Relaxed point defects in Hf3Zr6O (Cmc21)

Each is one defect in a periodic cell, named by the atoms that it adds and removes. Nearby atoms may have rearranged, and its site needn't be the most stable one. Unless it was free, the lattice is the bulk crystal's, which may come from another functional.

One interstitial He atom (HeHf18O6Zr36), relaxed in r2SCAN with the lattice free:
61
Lattice="-9.7334 0 0 -4.8667 8.4609 -0.0008 0 0.0014 -15.4182" pbc="T T T"
O -9.733 5.659 -14.141
Zr -7.998 0.991 -12.872
Zr -4.867 0.958 -12.897
Zr -1.735 0.991 -12.872
Zr -9.733 3.766 -12.871
Zr -6.465 3.756 -12.884
Zr -3.269 3.756 -12.884
Hf -4.867 6.445 -12.864
Hf -11.353 6.56 -12.877
Hf -8.114 6.56 -12.877
He -4.867 8.454 -12.868
O -4.867 2.802 -11.563
Hf -9.733 1.897 -10.265
Hf -6.478 1.904 -10.292
Hf -3.256 1.904 -10.292
Zr -11.334 4.699 -10.32
Zr -8.133 4.699 -10.32
Zr -4.867 4.69 -10.287
Zr -12.965 7.523 -10.263
Zr -9.733 7.509 -10.334
Zr -6.502 7.523 -10.263
O -9.733 5.658 -9.004
Zr -4.867 0.946 -7.762
Zr -8.119 0.929 -7.727
Zr -1.615 0.929 -7.727
Zr -9.733 3.767 -7.725
Zr -6.472 3.767 -7.748
Zr -3.262 3.767 -7.748
Hf -11.347 6.558 -7.733
Hf -8.12 6.558 -7.733
Hf -4.867 6.582 -7.726
O -4.867 2.802 -6.439
Hf -9.733 1.88 -5.164
Hf -6.484 1.902 -5.171
Hf -3.249 1.902 -5.171
Zr -11.34 4.697 -5.187
Zr -8.127 4.697 -5.187
Zr -4.867 4.698 -5.166
Zr -12.989 7.535 -5.17
Zr -9.733 7.518 -5.201
Zr -6.478 7.535 -5.17
O -9.733 5.661 -3.88
Zr -8.119 0.93 -2.607
Zr -4.867 0.942 -2.633
Zr -1.614 0.93 -2.607
Zr -9.733 3.772 -2.604
Zr -6.476 3.771 -2.623
Zr -3.258 3.771 -2.623
Hf -11.346 6.558 -2.612
Hf -8.121 6.558 -2.612
Hf -4.867 6.582 -2.601
O -4.867 2.804 -1.321
Hf -9.733 1.896 -0.066
Zr -12.962 7.523 -0.079
Zr -9.733 7.511 -0.059
Zr -6.505 7.523 -0.079
Hf -6.477 1.911 -0.047
Hf -3.257 1.911 -0.047
Zr -11.337 4.699 -0.046
Zr -8.13 4.699 -0.046
Zr -4.867 4.687 -0.038

One interstitial S atom (Hf24O8SZr48), relaxed in r2SCAN with the lattice free:
81
Lattice="0 -0.004 -10.3343 -9.7415 -0.002 -5.1671 0 16.9195 0.0066" pbc="T T T"
O -9.722 5.633 -14.237
Zr -8.126 0.914 -12.946
Zr -9.729 3.738 -12.946
Zr -6.473 3.728 -12.934
Hf -8.118 6.528 -12.938
Zr -8.162 12.233 -12.914
Zr -4.87 12.233 -12.906
Hf -6.489 15.014 -12.926
Hf -4.87 6.455 -12.785
Zr -6.589 9.432 -12.762
O -4.87 2.754 -11.618
Hf -6.493 1.867 -10.352
Hf -3.247 1.867 -10.352
Zr -8.136 4.661 -10.375
Zr -1.603 4.661 -10.375
Zr -9.723 7.495 -10.388
Zr -6.509 7.492 -10.353
Zr -3.23 7.492 -10.353
Zr -6.481 13.145 -10.353
Zr -3.259 13.145 -10.353
Zr -8.136 15.98 -10.352
Zr -4.87 15.961 -10.378
Zr -1.604 15.98 -10.352
Zr -4.87 4.616 -10.309
Hf -8.174 10.391 -10.295
Hf -4.87 10.369 -10.33
Hf -1.566 10.391 -10.295
O -4.87 14.141 -9.049
Zr -8.133 0.927 -7.777
Zr -1.607 0.927 -7.777
Zr -4.87 0.954 -7.8
Zr -6.483 3.761 -7.77
Zr -3.256 3.761 -7.77
Hf -8.163 6.518 -7.809
Hf -4.87 6.541 -7.769
Hf -1.577 6.518 -7.809
Zr -6.505 9.411 -7.763
Zr -3.235 9.411 -7.763
Zr -8.126 12.248 -7.751
Zr -1.613 12.248 -7.751
Zr -4.87 12.275 -7.778
Hf -9.74 15.044 -7.759
Hf -6.491 15.035 -7.771
Hf -3.249 15.035 -7.771
Hf 0.001 15.044 -7.759
Zr -9.722 9.407 -7.746
Zr -0.018 9.407 -7.746
O -4.87 2.795 -6.453
O -9.71 11.275 -6.421
O -0.029 11.275 -6.421
Zr -6.58 7.487 -5.352
Zr -3.16 7.487 -5.352
Hf -4.87 10.427 -5.304
Hf -9.739 1.865 -5.197
Hf -6.488 1.891 -5.19
Hf -3.252 1.891 -5.19
Hf 0 1.865 -5.197
Zr -8.145 4.668 -5.217
Zr -4.87 4.678 -5.184
Zr -1.595 4.668 -5.217
Hf -8.11 10.377 -5.164
Hf -1.63 10.377 -5.164
Zr -9.726 13.173 -5.157
Zr -6.473 13.173 -5.186
Zr -3.267 13.173 -5.186
Zr -0.014 13.173 -5.157
Zr -8.123 15.988 -5.187
Zr -4.87 15.97 -5.209
Zr -1.617 15.988 -5.187
O -0.018 5.637 -3.903
S -4.87 8.443 -3.868
O -4.87 14.122 -3.867
Zr -4.87 0.932 -2.632
Zr -1.614 0.918 -2.612
Zr -3.267 3.732 -2.6
Zr -0.011 3.742 -2.612
Hf -1.622 6.532 -2.603
Zr -1.578 12.237 -2.579
Hf -3.251 15.018 -2.592
Zr -3.151 9.436 -2.427
Zr -0.016 7.499 -0.053

One interstitial N atom (Hf24NO8Zr48), relaxed in r2SCAN with the lattice free:
81
Lattice="0 -0.0048 -10.2875 -9.725 -0.0024 -5.1438 0 16.8799 0.0078" pbc="T T T"
O -9.721 5.633 -14.146
Zr -8.113 0.92 -12.88
Zr -9.724 3.741 -12.867
Zr -6.464 3.75 -12.889
Hf -8.118 6.522 -12.861
Zr -6.463 9.35 -12.864
Zr -8.122 12.194 -12.877
Hf -9.721 14.998 -12.868
Hf -6.476 14.983 -12.865
Zr -4.862 12.204 -12.842
O -4.862 2.786 -11.578
O -9.723 11.229 -11.568
Hf -6.476 1.885 -10.306
Hf -3.247 1.885 -10.306
Zr -8.123 4.663 -10.311
Zr -4.862 4.671 -10.297
Zr -1.601 4.663 -10.311
Zr -9.718 7.482 -10.328
Zr -6.478 7.495 -10.304
Zr -3.245 7.495 -10.304
Hf -8.112 10.335 -10.293
Hf -4.862 10.316 -10.284
Hf -1.611 10.335 -10.293
Zr -6.466 13.114 -10.301
Zr -3.257 13.114 -10.301
Zr -8.115 15.943 -10.299
Zr -4.862 15.927 -10.321
Zr -1.608 15.943 -10.299
O -4.862 14.083 -8.989
Zr -4.862 0.938 -7.762
Zr -9.722 9.383 -7.752
Zr -0.002 9.383 -7.752
Zr -8.117 0.923 -7.738
Zr -1.606 0.923 -7.738
Zr -6.466 3.75 -7.745
Zr -3.257 3.75 -7.745
Hf -8.109 6.529 -7.73
Hf -4.862 6.55 -7.73
Hf -1.614 6.529 -7.73
Zr -6.478 9.366 -7.725
Zr -3.245 9.366 -7.725
Zr -8.122 12.202 -7.734
Zr -4.862 12.194 -7.708
Zr -1.601 12.202 -7.734
Hf -6.477 14.981 -7.723
Hf -3.246 14.981 -7.723
O -4.862 2.781 -6.434
Hf -9.722 1.864 -5.16
Hf -6.477 1.883 -5.164
Hf -3.246 1.883 -5.164
Hf -0.001 1.864 -5.16
Zr -8.122 4.666 -5.175
Zr -4.862 4.67 -5.165
Zr -1.601 4.666 -5.175
Zr -6.458 7.519 -5.156
Zr -3.265 7.519 -5.156
Hf -8.109 10.337 -5.164
Hf -1.614 10.337 -5.164
Zr -6.467 13.116 -5.161
Zr -3.256 13.116 -5.161
Zr -8.114 15.944 -5.159
Zr -4.862 15.926 -5.179
Zr -1.61 15.944 -5.159
Hf -4.862 10.257 -5.122
Zr -9.723 13.12 -5.145
Zr 0 13.12 -5.145
O -0.002 5.638 -3.858
N -4.862 8.432 -3.856
O -4.862 14.08 -3.848
Zr -4.862 0.942 -2.617
Zr -1.61 0.925 -2.593
Zr 0.001 3.746 -2.579
Zr -3.259 3.755 -2.601
Hf -1.605 6.527 -2.574
Hf -4.862 6.602 -2.602
Zr -3.26 9.354 -2.576
Zr -1.601 12.199 -2.59
Hf -3.247 14.988 -2.577
Hf -0.002 15.003 -2.581
O 0 11.234 -1.281
Zr -0.005 7.487 -0.04

One interstitial B atom (BHf24O8Zr48), relaxed in r2SCAN with the lattice free:
81
Lattice="0.0018 -0.0019 -10.3062 -9.7222 0.0022 -5.1514 -0.0054 16.9101 0.0032" pbc="T T T"
O -9.714 5.675 -14.193
Zr -8.09 0.872 -12.999
Zr -9.714 3.761 -12.967
Zr -6.447 3.731 -12.943
Hf -8.1 6.574 -12.912
Zr -9.707 9.399 -12.928
Zr -6.458 9.378 -12.905
Zr -8.107 12.205 -12.912
Hf -9.708 15.002 -12.893
Hf -6.459 14.978 -12.886
B -8.108 2.756 -11.619
O -4.854 2.789 -11.604
O -9.711 11.245 -11.593
Zr -9.714 7.515 -10.354
Hf -6.435 1.902 -10.307
Hf -3.219 1.899 -10.327
Zr -8.116 4.684 -10.288
Zr -4.828 4.692 -10.308
Zr -1.606 4.713 -10.341
Zr -6.455 7.529 -10.333
Zr -3.241 7.521 -10.334
Hf -8.094 10.346 -10.324
Hf -4.851 10.322 -10.323
Hf -1.604 10.345 -10.327
Zr -9.711 13.132 -10.311
Zr -6.453 13.131 -10.328
Zr -3.249 13.133 -10.337
Zr -8.096 15.944 -10.3
Zr -4.839 15.949 -10.34
Zr -1.593 15.957 -10.324
O -9.717 5.678 -9.001
O -4.847 14.095 -9.016
Zr -4.821 0.926 -7.771
Zr -1.614 0.897 -7.792
Zr -3.238 3.75 -7.767
Zr -6.44 3.762 -7.753
Hf -4.851 6.575 -7.758
Zr -9.71 9.407 -7.775
Zr -3.239 9.375 -7.757
Zr -8.109 12.221 -7.757
Zr -1.593 12.209 -7.758
Zr -8.091 0.908 -7.745
Hf -8.097 6.579 -7.746
Hf -1.606 6.557 -7.744
Zr -6.458 9.385 -7.749
Zr -4.845 12.205 -7.737
Hf -9.722 15.014 -7.744
Hf -6.452 14.992 -7.739
Hf -3.23 14.989 -7.748
O -4.834 2.79 -6.449
O -9.711 11.247 -6.443
Hf -9.71 1.87 -5.172
Hf -6.445 1.887 -5.192
Hf -3.223 1.897 -5.17
Zr -8.099 4.712 -5.193
Zr -4.825 4.697 -5.179
Zr -1.599 4.705 -5.173
Zr -9.718 7.515 -5.206
Zr -6.45 7.521 -5.182
Zr -3.239 7.522 -5.179
Hf -8.095 10.344 -5.174
Hf -4.843 10.325 -5.17
Hf -1.604 10.344 -5.173
Zr -9.712 13.126 -5.157
Zr -6.449 13.123 -5.177
Zr -3.245 13.136 -5.181
Zr -8.099 15.93 -5.184
Zr -4.85 15.944 -5.186
Zr -1.608 15.969 -5.171
Hf -0.004 1.865 -5.095
O -4.85 14.093 -3.864
Zr -4.824 0.929 -2.642
Zr -1.62 0.899 -2.595
Zr -3.232 3.756 -2.611
Zr 0 3.771 -2.589
Hf -4.851 6.58 -2.604
Hf -1.606 6.562 -2.589
Zr -3.241 9.375 -2.601
Zr -4.848 12.204 -2.585
Zr -1.593 12.209 -2.605
Hf -3.233 14.992 -2.594

One interstitial P atom (Hf24O8PZr48), relaxed in r2SCAN with the lattice free:
81
Lattice="0 -0.0019 -10.3411 -9.7442 -0.0009 -5.1705 0 16.9195 0.0031" pbc="T T T"
O -9.721 5.635 -14.25
Zr -8.129 0.915 -12.954
Zr -9.728 3.74 -12.959
Zr -6.474 3.726 -12.942
Hf -8.112 6.533 -12.95
Zr -8.168 12.236 -12.925
Zr -4.871 12.233 -12.915
Hf -6.491 15.016 -12.94
Hf -4.871 6.439 -12.761
Zr -6.598 9.441 -12.746
O -4.871 2.747 -11.625
Hf -6.497 1.864 -10.356
Hf -3.246 1.864 -10.356
Zr -8.135 4.662 -10.384
Zr -1.607 4.662 -10.384
Zr -9.72 7.496 -10.399
Zr -6.514 7.49 -10.353
Zr -3.229 7.49 -10.353
Zr -6.484 13.147 -10.363
Zr -3.258 13.147 -10.363
Zr -8.139 15.981 -10.362
Zr -4.871 15.959 -10.391
Zr -1.603 15.981 -10.362
Zr -4.871 4.604 -10.309
Hf -8.185 10.397 -10.3
Hf -4.871 10.375 -10.333
Hf -1.558 10.397 -10.3
O -4.871 14.145 -9.06
Zr -8.136 0.932 -7.78
Zr -1.606 0.932 -7.78
Zr -4.871 0.959 -7.807
Zr -6.486 3.766 -7.772
Zr -3.256 3.766 -7.772
Hf -8.176 6.518 -7.82
Hf -4.871 6.538 -7.781
Hf -1.567 6.518 -7.82
Zr -9.721 9.409 -7.753
Zr -6.508 9.422 -7.779
Zr -3.234 9.422 -7.779
Zr -0.022 9.409 -7.753
Zr -8.126 12.251 -7.757
Zr -4.871 12.286 -7.788
Zr -1.616 12.251 -7.757
Hf -9.742 15.048 -7.765
Hf -6.492 15.042 -7.783
Hf -3.25 15.042 -7.783
Hf -0.001 15.048 -7.765
O -4.871 2.799 -6.455
O -9.708 11.279 -6.427
O -0.035 11.279 -6.427
Zr -6.591 7.485 -5.39
Zr -3.151 7.485 -5.39
Hf -4.871 10.433 -5.332
Hf -9.742 1.866 -5.201
Hf -6.488 1.893 -5.192
Hf -3.254 1.893 -5.192
Hf -0.001 1.866 -5.201
Zr -8.15 4.667 -5.223
Zr -4.871 4.686 -5.188
Zr -1.593 4.667 -5.223
Hf -8.108 10.376 -5.168
Hf -1.635 10.376 -5.168
Zr -9.728 13.177 -5.163
Zr -6.476 13.178 -5.193
Zr -3.267 13.178 -5.193
Zr -0.015 13.177 -5.163
Zr -8.124 15.99 -5.192
Zr -4.871 15.972 -5.217
Zr -1.619 15.99 -5.192
O -0.022 5.637 -3.909
P -4.871 8.432 -3.87
O -4.871 14.121 -3.873
Zr -4.871 0.929 -2.633
Zr -1.614 0.917 -2.613
Zr -3.268 3.728 -2.601
Zr -0.015 3.742 -2.618
Hf -1.63 6.535 -2.609
Zr -1.575 12.238 -2.584
Hf -3.252 15.018 -2.599
Zr -3.144 9.443 -2.405
Zr -0.022 7.498 -0.058

One interstitial H atom (HHf24O8Zr48), relaxed in r2SCAN with the lattice free:
81
Lattice="0 0.0051 -10.2953 -9.7118 0.0026 -5.1477 0 16.8838 -0.0084" pbc="T T T"
Zr -8.105 0.934 -12.885
Zr -6.457 3.758 -12.89
Hf -8.092 6.553 -12.891
Zr -6.463 9.373 -12.897
Zr -8.109 12.214 -12.9
Hf -6.468 14.994 -12.886
O -4.857 2.794 -11.573
Hf -6.47 1.897 -10.305
Hf -3.241 1.897 -10.304
Zr -8.105 4.679 -10.316
Zr -4.863 4.682 -10.294
Zr -1.608 4.679 -10.313
Zr -6.454 7.522 -10.32
Zr -3.254 7.508 -10.32
Hf -4.854 10.322 -10.319
Hf -1.611 10.344 -10.31
Hf -8.091 10.355 -10.319
Zr -6.456 13.13 -10.324
Zr -3.253 13.131 -10.324
Zr -4.855 15.942 -10.339
Zr -8.105 15.959 -10.32
Zr -1.607 15.96 -10.317
O 0.001 5.644 -9.004
O -4.855 14.095 -9.009
Zr -4.854 0.944 -7.757
Hf -8.048 6.521 -7.769
Zr 0.001 9.399 -7.768
Zr -1.601 12.212 -7.753
Zr -8.104 0.931 -7.739
Zr -1.605 0.932 -7.738
Zr -6.453 3.751 -7.742
Zr -3.253 3.756 -7.742
Zr 0.001 3.765 -7.722
Hf -1.618 6.55 -7.743
Hf -4.843 6.562 -7.742
Zr -6.46 9.373 -7.749
Zr -3.247 9.371 -7.75
Zr -8.105 12.214 -7.748
Zr -4.855 12.204 -7.732
Hf -6.469 14.992 -7.738
Hf -3.242 14.991 -7.739
Hf 0.001 15.01 -7.742
O -4.853 2.791 -6.426
O 0.001 11.245 -6.439
Hf -6.469 1.895 -5.156
Hf -3.24 1.894 -5.157
Hf 0.001 1.882 -5.157
Zr -8.102 4.676 -5.165
Zr -1.605 4.676 -5.168
Zr -6.456 7.506 -5.172
Zr -3.256 7.52 -5.173
Zr 0.001 7.497 -5.232
Hf -8.099 10.342 -5.162
Hf -4.856 10.32 -5.172
Hf -1.619 10.352 -5.171
Zr -6.457 13.128 -5.177
Zr -3.254 13.128 -5.177
Zr -4.855 15.939 -5.191
Zr -8.103 15.957 -5.17
Zr -1.605 15.956 -5.172
Zr -4.847 4.68 -5.147
Zr 0.001 13.13 -5.15
O 0.001 5.675 -3.86
O -4.855 14.092 -3.862
Zr -4.856 0.941 -2.609
Zr -1.607 0.929 -2.591
Zr -3.257 3.748 -2.594
Zr 0.001 3.768 -2.57
Hf -1.663 6.518 -2.621
Hf -4.867 6.56 -2.595
Zr -3.25 9.37 -2.602
Zr 0.001 9.43 -2.641
Zr -4.855 12.201 -2.585
Zr -1.605 12.212 -2.601
Hf -3.241 14.989 -2.59
Hf 0.001 15.011 -2.591
H 0.001 7.483 -2.06
O 0.001 11.237 -1.293
Hf 0.001 1.873 -0.013
Zr 0.001 7.478 -0.008
Zr 0.001 13.124 -0.008

One interstitial C atom (CHf24O8Zr48), relaxed in r2SCAN with the lattice free:
81
Lattice="0 -0.0029 -10.2943 -9.7321 -0.0015 -5.1472 0 16.8869 0.0047" pbc="T T T"
O -9.728 5.636 -14.155
Zr -8.12 0.922 -12.889
Zr -6.47 3.75 -12.897
Hf -8.13 6.522 -12.859
Zr -6.476 9.36 -12.857
Zr -8.131 12.205 -12.892
Hf -9.728 15.011 -12.881
Hf -6.481 14.995 -12.879
Zr -4.865 12.222 -12.844
O -4.865 2.784 -11.586
O -9.731 11.24 -11.582
Hf -6.481 1.883 -10.313
Hf -3.249 1.883 -10.313
Zr -8.128 4.664 -10.317
Zr -4.865 4.664 -10.3
Zr -1.603 4.664 -10.317
Zr -9.723 7.487 -10.332
Zr -6.486 7.498 -10.299
Zr -3.244 7.498 -10.299
Hf -8.123 10.347 -10.301
Hf -4.865 10.325 -10.282
Hf -1.608 10.347 -10.301
Zr -9.731 13.13 -10.301
Zr -6.472 13.122 -10.311
Zr -3.258 13.122 -10.311
Zr -4.865 15.933 -10.335
Zr -8.122 15.952 -10.311
Zr -1.609 15.952 -10.311
O -4.865 14.093 -9.001
Zr -4.865 0.94 -7.771
Zr -9.726 9.388 -7.758
Zr -0.004 9.388 -7.758
Zr -8.123 0.924 -7.744
Zr -1.607 0.924 -7.744
Zr -9.73 3.742 -7.73
Zr 0 3.742 -7.73
Zr -6.473 3.752 -7.749
Zr -3.257 3.752 -7.749
Hf -8.119 6.528 -7.735
Hf -1.611 6.528 -7.735
Hf -4.865 6.551 -7.741
Zr -6.487 9.374 -7.74
Zr -3.243 9.374 -7.74
Zr -8.127 12.211 -7.743
Zr -4.865 12.211 -7.719
Zr -1.604 12.211 -7.743
Hf -6.482 14.994 -7.735
Hf -3.248 14.994 -7.735
O -4.865 2.781 -6.439
Hf -9.728 1.863 -5.163
Hf -6.482 1.88 -5.169
Hf -3.248 1.88 -5.169
Hf -0.002 1.863 -5.163
Zr -8.132 4.665 -5.177
Zr -4.865 4.664 -5.174
Zr -1.598 4.665 -5.177
Zr -6.471 7.519 -5.175
Zr -3.26 7.519 -5.175
Hf -8.121 10.348 -5.174
Hf -1.609 10.348 -5.174
Zr -6.473 13.129 -5.168
Zr -3.258 13.129 -5.168
Zr -4.865 15.935 -5.189
Zr -8.12 15.951 -5.167
Zr -1.61 15.951 -5.167
Hf -4.865 10.275 -5.144
O -0.002 5.638 -3.861
C -4.865 8.434 -3.859
O -4.865 14.09 -3.855
Zr -4.865 0.941 -2.619
Zr -1.61 0.925 -2.595
Zr -3.26 3.752 -2.603
Hf -1.6 6.525 -2.565
Hf -4.865 6.59 -2.581
Zr -3.254 9.363 -2.562
Zr -1.6 12.208 -2.597
Hf -3.249 14.998 -2.585
Hf -0.002 15.014 -2.586
O 0 11.243 -1.287
Zr -0.007 7.49 -0.038
Zr 0 13.133 -0.007

One interstitial Be atom (BeHf24O8Zr48), relaxed in r2SCAN with the lattice free:
81
Lattice="0.0043 -0.042 -10.3174 -9.7272 -0.0158 -5.1546 -0.0091 16.9002 0.0689" pbc="T T T"
Zr -8.112 0.888 -12.92
Zr -6.457 3.723 -12.917
Hf -8.151 6.475 -12.931
Zr -6.506 9.322 -12.833
Zr -8.143 12.21 -12.844
Zr -4.883 12.163 -12.785
Hf -6.482 14.953 -12.833
O -4.855 2.732 -11.624
Zr -6.322 7.275 -10.606
Zr -1.577 4.614 -10.374
Zr -9.706 7.466 -10.362
Hf -9.722 1.822 -10.337
Hf -3.235 1.84 -10.339
Hf -6.471 1.85 -10.342
Zr -8.119 4.642 -10.342
Zr -4.791 4.622 -10.348
Zr -3.238 7.434 -10.347
Hf -1.659 10.321 -10.269
Hf -8.148 10.388 -10.311
Zr -3.282 13.073 -10.263
Zr -0.031 13.111 -10.25
Zr -8.12 15.93 -10.27
Zr -4.874 15.904 -10.291
Zr -1.618 15.925 -10.267
Hf -4.949 10.206 -10.184
Zr -6.48 13.097 -10.245
O -0.02 5.596 -9.02
Be -7.684 8.365 -8.971
O -4.873 14.076 -8.947
Hf -4.996 6.623 -7.854
Zr -8.116 0.887 -7.756
Zr -4.867 0.922 -7.788
Zr -1.61 0.899 -7.758
Zr -6.484 3.719 -7.775
Zr -3.276 3.751 -7.783
Hf -1.663 6.489 -7.765
Zr -0.024 3.707 -7.745
Zr -9.711 9.37 -7.677
Zr -3.252 9.382 -7.695
Zr -0.045 9.381 -7.728
Zr -8.145 12.216 -7.654
Zr -1.6 12.221 -7.696
Hf -6.482 14.98 -7.667
Hf -3.25 14.988 -7.684
Hf -0.01 15.006 -7.684
Hf -8.204 6.401 -7.646
Zr -4.807 12.212 -7.632
Zr -6.367 9.598 -7.413
O -4.868 2.773 -6.464
O -0.032 11.243 -6.396
Hf -6.473 1.875 -5.177
Hf -3.244 1.882 -5.195
Zr -8.132 4.621 -5.152
Zr -4.871 4.676 -5.22
Zr -1.611 4.665 -5.195
Zr -6.518 7.503 -5.176
Zr -3.277 7.531 -5.22
Hf -1.628 10.333 -5.099
Hf -8.169 10.37 -5.064
Zr -6.458 13.09 -5.103
Zr -3.261 13.141 -5.085
Zr -0.008 13.136 -5.09
Zr -8.125 15.937 -5.104
Zr -4.869 15.931 -5.128
Zr -1.62 15.951 -5.107
Hf -4.791 10.355 -4.995
O -0.005 5.63 -3.882
O -4.877 14.094 -3.777
Hf -4.798 6.511 -2.709
Zr -4.865 0.929 -2.628
Zr -1.616 0.907 -2.606
Zr -3.26 3.714 -2.638
Zr -0.009 3.698 -2.602
Hf -1.639 6.523 -2.602
Zr -3.268 9.331 -2.507
Zr -1.627 12.199 -2.538
Hf -3.257 14.985 -2.51
Hf -0.008 15.016 -2.526
O -0.033 11.259 -1.205
Hf -0.001 1.85 -0.02
Zr -0.048 7.494 -0.005

One interstitial Zn atom (Hf24O8ZnZr48), relaxed in r2SCAN with the lattice free:
81
Lattice="0.0199 0.0235 -10.33 -9.7308 0.0422 -5.1463 -0.0529 16.9316 -0.0384" pbc="T T T"
Zr -9.695 13.21 -15.467
Zr -7.984 0.872 -13.082
Zr -6.533 3.793 -12.932
Hf -8.12 6.666 -12.914
Zr -9.733 9.508 -12.945
Zr -6.482 9.472 -12.926
Zr -8.131 12.309 -12.918
Hf -6.489 15.065 -12.948
Hf -9.723 15.134 -12.845
O -4.88 2.885 -11.647
O -9.743 11.347 -11.602
Hf -9.335 1.891 -10.732
Hf -6.415 1.884 -10.377
Zr -4.919 4.786 -10.362
Zr -6.488 7.616 -10.359
Zr -3.283 7.598 -10.368
Zr -6.457 13.223 -10.364
Zr -4.765 16.026 -10.415
Zr -8.049 16.06 -10.385
Hf -3.294 2.016 -10.311
Hf -0.004 1.962 -10.315
Zr -8.177 4.768 -10.337
Zr -1.65 4.817 -10.333
Hf -8.128 10.436 -10.338
Hf -4.875 10.413 -10.346
Hf -1.603 10.391 -10.339
Zr -9.76 13.239 -10.325
Zr -3.272 13.164 -10.315
Zr -1.57 15.848 -10.193
O -0.013 5.744 -9.035
O -4.88 14.182 -9.031
Zr -8.322 1.091 -7.872
Zr -4.983 0.988 -7.814
Zr -6.529 3.842 -7.821
Zr -3.336 3.877 -7.804
Zr -0.051 3.878 -7.779
Hf -8.109 6.679 -7.765
Hf -4.896 6.666 -7.778
Hf -1.64 6.664 -7.78
Zr -9.745 9.485 -7.783
Zr -6.485 9.474 -7.768
Zr -3.274 9.465 -7.773
Zr -8.161 12.307 -7.776
Zr -1.614 12.287 -7.772
Hf -6.504 15.101 -7.798
Zr -1.654 0.995 -7.729
Zr -4.892 12.296 -7.742
Hf -3.293 15.089 -7.71
Zr -9.712 4.017 -7.578
O -4.977 2.887 -6.526
O -9.746 11.313 -6.443
Hf -3.425 1.952 -5.355
Zr -8.17 16.032 -5.274
Hf -6.564 1.955 -5.25
Zr -4.944 4.755 -5.189
Zr -1.662 4.752 -5.222
Zr -9.746 7.584 -5.214
Zr -6.499 7.624 -5.19
Zr -3.291 7.585 -5.203
Zr -0.029 7.553 -5.227
Hf -8.116 10.428 -5.179
Hf -4.873 10.398 -5.185
Hf -1.627 10.4 -5.187
Zr -6.479 13.211 -5.22
Zr -3.246 13.219 -5.186
Zr -4.909 16.031 -5.216
Zr -8.124 4.811 -5.141
Zr -1.618 16.224 -5.067
Zn -1.361 2.322 -3.879
O -0.038 5.701 -3.892
O -4.894 14.165 -3.896
Zr -4.814 1.012 -2.649
Zr -3.302 3.861 -2.581
Hf -4.913 6.634 -2.615
Hf -1.648 6.646 -2.607
Zr -3.285 9.431 -2.605
Zr -1.636 12.216 -2.599
Zr -4.903 12.258 -2.6
Hf -3.254 14.945 -2.568
Hf -0.063 15.007 -2.6
Zr -1.784 0.587 -2.12

One interstitial Li atom (Hf24LiO8Zr48), relaxed in r2SCAN with the lattice free:
81
Lattice="0.0089 -0.0015 -10.2612 -9.7377 -0.0138 -5.1222 0.0227 16.9751 0.0023" pbc="T T T"
Zr -9.707 13.142 -15.37
O -9.718 5.66 -14.092
Zr -9.704 9.422 -12.854
Zr -8.127 0.907 -12.829
Zr -9.724 3.763 -12.816
Zr -6.511 3.77 -12.828
Hf -8.111 6.592 -12.831
Hf -4.918 6.625 -12.817
Zr -6.455 9.415 -12.822
Zr -8.099 12.241 -12.835
Zr -4.849 12.233 -12.821
Hf -9.671 15.042 -12.821
Hf -6.445 15.046 -12.819
O -4.878 2.794 -11.519
O -9.704 11.267 -11.526
Hf -3.233 1.929 -10.291
Zr -8.08 4.73 -10.281
Zr -1.56 4.685 -10.293
Zr -9.709 7.529 -10.292
Zr -3.224 7.528 -10.29
Zr -6.446 7.567 -10.263
Hf -8.087 10.371 -10.254
Hf -4.832 10.356 -10.26
Hf -1.582 10.367 -10.262
Zr -9.706 13.152 -10.254
Zr -6.441 13.186 -10.274
Zr -3.239 13.155 -10.265
Zr -4.809 16.014 -10.292
Hf -9.729 1.863 -10.224
Hf -6.484 1.906 -10.242
Zr -4.863 4.71 -10.23
Zr -8.096 16.025 -10.247
Zr -1.578 15.982 -10.214
O -9.685 5.706 -8.959
O -4.842 14.146 -8.961
Zr -8.112 0.89 -7.698
Zr -4.812 0.941 -7.721
Zr -1.585 0.954 -7.694
Zr -6.38 3.814 -7.705
Zr -3.195 3.752 -7.687
Zr -9.36 3.915 -7.656
Hf -8.012 6.635 -7.71
Hf -4.801 6.616 -7.688
Hf -1.589 6.563 -7.693
Zr -9.703 9.41 -7.716
Zr -6.432 9.424 -7.695
Zr -3.21 9.393 -7.694
Zr -8.1 12.228 -7.704
Zr -4.83 12.243 -7.688
Zr -1.569 12.262 -7.711
Hf -9.712 14.963 -7.686
Hf -3.232 15.037 -7.693
Hf -6.446 15.054 -7.691
O -4.826 2.791 -6.378
O -9.706 11.256 -6.388
Zr -9.716 7.51 -5.165
Zr -1.577 15.974 -5.18
Hf -6.488 1.908 -5.149
Hf -3.233 1.917 -5.091
Zr -8.075 4.735 -5.119
Zr -4.87 4.718 -5.129
Zr -1.542 4.686 -5.103
Zr -3.223 7.516 -5.105
Zr -6.455 7.57 -5.13
Hf -8.087 10.369 -5.124
Hf -4.837 10.353 -5.129
Hf -1.582 10.373 -5.139
Zr -6.452 13.187 -5.15
Zr -3.24 13.159 -5.147
Zr -8.099 16.024 -5.136
Zr -4.818 16.01 -5.133
O -4.849 14.136 -3.841
Zr -1.641 0.47 -2.569
Zr -4.88 0.949 -2.586
Li -1.58 2.736 -2.595
Zr -3.496 4.009 -2.565
Hf -1.55 6.595 -2.566
Zr -3.231 9.415 -2.571
Zr -1.581 12.205 -2.583
Hf -3.206 14.942 -2.549
Hf -0.011 1.876 -0.033
